Relaxed structures from a DFT study of interstitial H near the interface of amorphous Al2O3 on amorphous In3GaZn2O8

They can include metastable forms and reference structures, such as a clean host or a free molecule. Learned potentials proposed many of the starting structures, and made any amorphous part.

A periodic cell (Al104Ga20HIn60O316Zn40, net moment 1 μB), relaxed in HSE06:
541
Lattice="11 11 0 -11 11 0 0 0 26.1985" pbc="T T T"
O -3.477 9.425 0.249
O 7.61 9.512 0.162
O 0.323 10.083 0.187
O 0.321 21.034 0.204
In -2.717 3.509 0.395
In -2.777 14.417 0.479
O -5.472 7.15 0.603
In 2.703 3.834 0.677
In 2.582 14.772 0.652
O 5.497 7.605 0.811
Zn -4.093 11.189 0.777
Zn 6.933 11.226 0.79
Zn -7.397 11.349 0.762
Zn 3.595 11.377 0.755
O -1.73 5.165 1.018
O -4.879 14.046 1.018
Ga -5.25 5.277 1.052
In 3.369 7.604 1.131
O 1.25 7.738 1.12
In -1.635 9.068 1.087
O 6.009 14.197 1.149
O -1.839 16.124 1.089
In 3.463 18.453 1.098
O 1.306 18.689 1.14
In -1.603 20.093 1.091
Ga 5.763 5.87 1.417
In 0.135 5.981 1.431
O 3.876 16.215 1.423
In 0.052 17.002 1.417
O 3.892 5.372 1.492
Zn 0.127 2.434 1.593
Zn 0.101 13.403 1.606
O -1.752 2.271 1.718
O -7.72 9.67 1.737
O 3.226 9.751 1.777
O -1.757 13.203 1.767
Zn -9.652 9.703 1.945
Zn 1.295 9.794 1.948
O -7.656 13.063 1.911
O 3.299 13.056 1.915
O 1.107 4.003 2.279
O 1.045 14.991 2.271
O -1.521 7.471 2.407
O -5.136 11.13 2.436
O 5.887 11.123 2.428
O -1.523 18.489 2.423
O -2.139 10.474 2.59
O 8.88 10.497 2.596
O -10.094 11.812 2.568
O 0.882 11.799 2.596
O -4.448 5.668 2.748
Zn -2.512 5.718 2.721
In -5.572 13.162 2.72
In 5.372 13.118 2.776
Zn -2.534 16.743 2.813
O -7.074 7.265 3.147
O -4.457 16.906 3.072
O 3.868 7.356 3.173
Zn 4.14 16.172 3.427
Zn -2.089 2.711 3.544
Zn 4.112 5.209 3.51
Ga -0.68 11.091 3.506
Ga 10.363 11.11 3.486
Ga -8.61 12.564 3.477
Ga 2.371 12.555 3.489
O 0.596 6.506 3.623
O 0.248 9.445 3.647
In -6.725 9.451 3.574
In 4.266 9.476 3.597
Zn -2.077 13.709 3.585
O 0.582 17.508 3.624
O 0.276 20.454 3.637
O 7.189 12.968 3.947
O -1.527 4.498 4.031
O -3.808 12.976 3.959
Ga -0.785 7.734 4.114
O -6.188 14.533 4.124
O -1.553 15.501 4.076
Ga -0.764 18.757 4.139
O -4.853 8.931 4.193
In -3.745 10.71 4.161
In 7.289 10.733 4.185
O 4.761 14.506 4.169
In 0.677 4.444 4.322
Zn 2.312 7.142 4.345
O -7.493 11.335 4.304
O 3.574 11.391 4.298
In 0.667 15.45 4.317
Zn 2.334 18.105 4.301
O 6.107 9.026 4.352
O -0.938 1.475 4.625
In -4.554 6.906 4.578
O -0.932 12.464 4.646
In 6.493 7.042 4.84
O 2.69 16.27 4.838
O 1.802 2.604 4.889
O 2.695 5.303 4.9
O 1.78 13.593 4.891
O -2.446 7.143 5
O -2.397 18.189 5.073
O -8.031 8.698 5.231
O 2.933 8.742 5.279
Zn 1.163 9.509 5.409
Zn 1.228 20.517 5.383
O -2.193 10.175 5.609
O 8.833 10.182 5.637
In -4.683 13.928 5.608
In 6.329 13.901 5.614
O -4.123 5.007 5.68
O -4.109 16.036 5.805
O -0.161 8.102 5.901
O -0.102 19.121 5.913
Zn -6.668 11.543 6.046
O -4.661 11.506 5.991
O 6.391 11.558 6.031
In -2.017 4.979 6.065
Zn 4.366 11.542 6.061
In -2.003 15.963 6.124
In 3.107 14.903 6.249
In 3.076 3.932 6.317
O 0.146 4.87 6.299
O -5.815 6.946 6.265
O 0.153 15.861 6.303
O 5.136 6.947 6.403
Zn 1.167 1.602 6.515
In -1.84 12.041 6.504
In 9.163 12.059 6.501
Zn 1.153 12.609 6.525
O -6.485 13.443 6.598
O 4.531 13.431 6.616
O -2.869 2.967 6.758
In -2.123 8.403 6.831
O -2.887 13.933 6.762
O -9.817 10.672 6.881
O 1.13 10.676 6.897
In -2.044 19.435 6.901
Zn 0.377 6.591 7.084
In -7.087 8.263 7.122
Zn 0.41 17.582 7.076
In 3.86 8.308 7.168
Zn -5.133 5.478 7.31
Zn -5.153 16.45 7.403
O -0.392 2.065 7.483
O -0.409 13.074 7.491
O -1.646 6.415 7.644
O -6.677 10.299 7.604
O 4.336 10.33 7.623
O -1.607 17.41 7.685
O 2.128 2.798 7.787
O 2.134 13.815 7.766
O 1.776 7.78 7.894
O 1.821 18.763 7.873
O -3.818 8.741 7.975
O 7.2 8.745 7.986
In -4.552 10.755 7.992
In 6.467 10.766 8.018
O 4.153 4.7 8.149
O 4.167 15.731 8.083
Ga 0.957 20.466 8.218
Ga 0.923 9.486 8.252
O -2.632 11.549 8.411
O 8.384 11.57 8.429
In -6.98 13.511 8.713
In 4.018 13.543 8.705
O -0.821 9.147 8.817
O -0.793 20.119 8.775
O -4.176 4.827 8.918
O -5.039 12.7 8.928
O 5.964 12.723 8.942
In -3.215 13.762 8.864
In 7.78 13.785 8.853
O -4.174 15.791 8.989
In 0.364 2.991 9.129
In 0.37 14.001 9.121
O -6.603 8.024 9.221
Zn -2.365 5.595 9.254
O 4.358 8.073 9.266
Zn -2.359 16.583 9.278
O -1.567 3.839 9.725
O -1.562 14.827 9.731
Zn 2.275 7.53 9.844
O -9.162 9.631 9.839
Zn 2.259 18.511 9.825
In -4.44 8.148 9.875
In 6.55 8.154 9.88
O 1.839 9.663 9.851
In -7.026 10.085 9.857
In 3.979 10.13 9.883
O -7.713 12.038 9.986
O 3.291 12.084 10.006
In 4.801 16.231 10.041
In 4.809 5.179 10.115
O -4.916 10.176 10.183
O 6.097 10.185 10.188
In -1.73 11.077 10.201
In 9.245 11.11 10.24
O -0.113 1.29 10.34
O -0.117 12.296 10.337
Ga -0.861 19.055 10.337
O 1.791 3.76 10.409
O -2.505 7.196 10.415
Ga -0.858 8.056 10.36
O 1.794 14.772 10.399
O -2.51 18.201 10.415
O 0.509 17.915 10.643
O 0.523 6.925 10.652
Zn -9.463 11.421 10.665
Zn 1.536 11.444 10.682
O -6.399 14.227 10.736
O 4.603 14.284 10.714
Zn -5.042 12.61 10.931
O -3.031 12.668 10.897
Zn 5.948 12.688 10.944
O 7.958 12.7 10.912
O 3.198 6.318 11.07
O -5.009 6.517 11.137
O 5.992 6.521 11.149
O 3.19 17.325 11.055
O -1.172 9.515 11.538
O -1.173 20.516 11.518
Ga -8.04 13.797 11.577
Ga 2.971 13.812 11.564
In -1.804 2.998 11.893
In 1.404 5.332 11.858
In -1.793 13.968 11.887
In 1.395 16.331 11.854
O -7.284 9.53 12.019
O 3.716 9.552 12.029
Zn -3.164 6.423 12.161
Zn -3.155 17.41 12.158
In -6.534 7.481 12.296
In 4.468 7.502 12.293
O -8.908 12.33 12.311
O 2.099 12.351 12.318
O -0.174 4.016 12.443
O -0.169 14.997 12.445
O -3.067 4.561 12.63
O -3.052 15.548 12.629
O -4.788 8.538 12.731
O 6.213 8.566 12.72
O -5.658 12.209 12.7
O 5.335 12.239 12.7
O 2.89 4.127 12.847
Zn -5.495 10.324 12.811
Zn 5.51 10.353 12.805
O 2.889 15.136 12.844
O -0.987 1.415 13.302
Ga -1.093 8.97 13.318
O -0.976 12.412 13.312
Ga -1.096 19.969 13.304
O -2.319 7.587 13.519
O -2.326 18.59 13.51
Ga 0.831 1.448 13.6
Ga 0.843 12.456 13.61
In -8.55 9.45 13.66
In 2.45 9.45 13.665
O 0.606 19.393 13.742
O 0.61 8.391 13.753
O 0.879 5.681 14.018
O 3.395 7.532 14.008
O 0.863 16.683 14.005
O 3.39 18.529 14.009
Al -0.052 4.23 14.168
Ga -5.099 13.029 14.214
Ga 5.898 13.045 14.222
Al -0.049 15.222 14.17
Al -3.49 4.219 14.305
O -5.329 14.873 14.255
O 5.672 14.888 14.267
Al -3.494 15.205 14.299
Zn 3.838 4.462 14.384
Zn 3.837 15.47 14.381
O -3.294 13.409 14.463
O 7.704 13.421 14.466
In -3.887 8.511 14.604
In 7.11 8.525 14.594
O -9.663 10.961 14.566
O 1.344 10.963 14.568
O 0.931 2.89 14.735
O -4.653 10.456 14.691
O 6.35 10.473 14.686
O 0.941 13.892 14.749
O -1.587 9.938 14.835
O 9.408 9.941 14.82
Al 0.734 7.096 14.961
Al 0.729 18.097 14.95
O -1.56 4.496 15.056
O -1.553 15.48 15.073
In -1.853 12.083 15.214
In 9.138 12.087 15.21
O -3.728 5.696 15.376
O -3.727 16.687 15.369
O -7.956 9.38 15.729
O 3.051 9.378 15.732
O 4.038 5.769 15.907
O -0.806 7.261 15.872
Al -7.381 7.628 15.854
Al 3.624 7.629 15.853
O -5.394 7.675 15.948
O 5.608 7.678 15.939
O -5.751 12.57 15.938
O 5.248 12.577 15.942
O 4.034 16.768 15.909
O -0.813 18.262 15.86
Al -2.039 5.974 15.966
Al -2.039 16.97 15.961
O 1.91 6.878 16.224
O 1.902 17.877 16.213
O 3.006 3.528 16.277
Al -1.247 8.968 16.314
Al -9.194 10.531 16.269
Al 1.815 10.53 16.268
Al -4.852 11.064 16.307
Al 6.147 11.071 16.306
O 3.006 14.528 16.288
Al -1.252 19.97 16.302
Al -5.249 5.851 16.399
Al 5.754 5.856 16.393
Al 1.212 2.647 16.493
Al 1.224 13.645 16.511
O -2.936 8.471 16.623
O 8.06 8.482 16.615
O -0.623 2.073 16.677
Al 2.369 5.192 16.699
O -0.613 13.065 16.684
Al 2.365 16.193 16.695
O -3.168 11.404 16.787
O 7.83 11.412 16.792
O 0.279 9.729 16.934
O 2.056 12.145 16.881
O -8.961 12.151 16.881
O 0.267 20.731 16.934
O 0.645 4.316 17.039
Al -6.465 13.872 16.952
Al 4.534 13.874 16.962
O 0.64 15.323 17.031
O -5.276 15.186 17.223
O 5.725 15.186 17.232
Al -1.228 3.59 17.389
O -5.52 9.846 17.394
O 5.484 9.849 17.39
Al -1.222 14.596 17.365
O -2.111 5.175 17.547
Al -4.482 8.272 17.486
Al 6.519 8.278 17.481
O -2.111 16.181 17.547
O -2.96 13.902 17.8
O 8.035 13.903 17.823
O -7.178 7.754 17.852
O 3.839 7.752 17.866
O -4.391 6.409 17.963
O -4.39 17.417 17.954
Al -3.742 4.473 18.112
Al -3.739 15.468 18.093
O -8.438 10.273 18.212
O 2.578 10.269 18.219
Al -6.946 9.409 18.32
Al 4.068 9.409 18.33
Al 7.908 12.249 18.341
Al -3.089 12.251 18.33
O -6.813 13.046 18.447
O 2.525 16.312 18.445
O 2.535 5.307 18.451
O 4.195 13.045 18.457
Al 0.822 9.635 18.67
Al 2.533 12.147 18.709
Al -8.471 12.151 18.705
Al 0.807 20.637 18.672
O 1.414 2.582 18.82
O 1.417 13.588 18.791
Al 2.682 6.969 18.945
Al 2.672 17.973 18.936
Al 1.091 4.381 19.084
O -4.545 11.638 19.136
Al 1.08 15.386 19.073
O -0.808 3.509 19.182
O 1.308 8.015 19.155
O -4.21 8.551 19.234
O 6.792 8.559 19.235
O 6.455 11.631 19.151
O -0.807 14.512 19.165
O 1.299 19.019 19.157
O -0.863 9.111 19.261
O -0.876 20.11 19.269
O 0.031 5.77 19.45
O -1.682 11.91 19.352
O 9.31 11.911 19.368
O 0.021 16.778 19.437
Al -0.128 1.868 19.549
Al -0.123 12.87 19.526
O -10.253 11.212 19.575
O 0.772 11.222 19.557
Al -3.809 6.826 19.688
Al -3.816 17.832 19.678
O -3.53 15.759 19.847
O -3.517 4.769 19.867
Al -1.581 5.062 19.942
Al -0.355 7.458 19.901
Al -1.585 16.061 19.925
Al -0.366 18.459 19.902
O -2.094 6.831 20.021
Al -5.945 12.568 19.951
Al 5.064 12.576 19.964
O -2.106 17.825 20.02
O -6.514 9.38 20.111
O 4.503 9.393 20.126
Al -1.536 10.379 20.241
Al -4.657 10.014 20.254
Al 6.355 10.024 20.266
Al 9.464 10.379 20.256
O -7.68 11.909 20.385
O 3.331 11.919 20.398
O 3.39 6.803 20.549
O 3.398 17.796 20.529
O 5.884 6.415 20.839
O 1.834 4.329 20.909
O -5.099 6.414 20.858
O 1.809 15.332 20.891
O -3.056 10.227 21.023
O 7.947 10.232 21.047
O -5.121 13.855 20.959
O 5.902 13.864 20.962
O 0.418 1.915 21.286
Al -6.215 7.789 21.264
Al 4.789 7.806 21.259
O -5.467 11.38 21.337
O 0.425 12.923 21.262
Al -4.874 15.653 21.265
Al 6.116 15.666 21.313
Al -7.245 10.507 21.445
O 5.552 11.399 21.369
O -8.954 9.829 21.541
O 2.069 9.838 21.543
Al 3.774 10.527 21.462
Al -10.084 11.195 21.481
Al 0.937 11.208 21.465
O -1.178 4.657 21.621
O 0.128 7.451 21.615
O -1.178 15.652 21.605
Al 2.914 16.516 21.629
O 0.112 18.448 21.618
Al 2.922 5.522 21.662
O -0.612 10.424 21.72
O 10.371 10.408 21.748
O -4.878 8.81 21.918
O 6.138 8.807 21.938
Al 1.351 3.112 22.089
Al 1.343 14.121 22.081
O 4.337 15.598 22.193
O 4.353 4.625 22.267
Al -4.508 12.656 22.283
Al 6.502 12.715 22.294
Al 1.675 8.17 22.379
Al 1.664 19.162 22.382
Al 0.081 5.775 22.513
Al 0.07 16.771 22.502
O -7.415 8.243 22.573
O 3.606 8.248 22.587
Al -3.489 9.58 22.603
Al 7.511 9.605 22.633
O -2.869 13.324 22.681
O 8.156 13.327 22.692
O -3.818 15.933 22.728
O -3.843 4.869 22.823
O 1.849 6.324 22.809
O 1.842 17.309 22.788
Al -2.187 4.138 22.985
O -8.27 13.419 23.012
O 2.741 13.461 23.007
Al -2.197 15.144 22.965
O 0.616 4.065 23.331
O -7.065 10.895 23.253
O 3.959 10.948 23.268
O 0.596 15.061 23.326
O -2.082 8.888 23.424
Al -0.617 9.974 23.398
O -10.006 11.414 23.425
O 1.019 11.453 23.397
Al -0.614 20.97 23.433
O -4.032 11.058 23.488
O 7.01 11.123 23.529
Al -6.873 14.38 23.517
Al 4.127 14.433 23.514
O -2.099 19.882 23.475
O -5.485 13.288 23.64
O -1.235 5.899 23.74
O 5.559 13.396 23.681
O -1.259 16.888 23.732
O 0.699 8.828 23.838
Al -8.373 11.851 23.869
Al 2.638 11.898 23.858
O 0.689 19.794 23.861
O -6.058 6.39 24.105
Al -4.503 16.781 24.125
Al -4.498 5.744 24.233
Al -6.914 7.864 24.202
Al 4.095 7.957 24.232
Al 8.543 12.527 24.249
Al -2.4 12.565 24.233
O 4.967 6.482 24.29
Al -5.625 10.756 24.28
Al 5.393 10.866 24.312
Al -1.82 7.384 24.391
Al -1.821 18.365 24.428
O -1.172 11.316 24.505
O 9.802 11.307 24.548
O -1.656 3.37 24.6
O -1.677 14.358 24.59
O 5.376 9.151 24.74
O -3.505 7.101 24.823
O -5.663 9.059 24.775
O -3.514 18.065 24.896
Al 0.095 3.801 24.969
Al 0.05 14.812 24.958
O -4.405 15.316 25.172
Al 0.509 0.566 25.339
Al 0.518 11.587 25.308
O -6.977 14.341 25.302
O 3.997 14.404 25.299
O 2.767 19.015 25.343
O 2.761 8.133 25.352
O -8.672 11.57 25.541
O 2.334 11.623 25.527
Al -5.289 13.458 25.51
O -4.418 4.593 25.575
Al 0.942 8.443 25.607
O -3.496 12.685 25.606
O 7.458 12.799 25.642
Al 5.689 13.614 25.589
Al 0.971 19.377 25.622
O 0.417 2.274 25.836
O -0.812 7.814 25.756
Al -4.51 8.191 25.803
Al 6.514 8.293 25.781
O -5.823 11.682 25.785
O 5.179 11.783 25.821
O 0.415 13.294 25.838
O -0.791 18.737 25.8
O 1.053 4.892 25.984
H -4.842 15.636 25.991
O 0.971 15.913 25.981
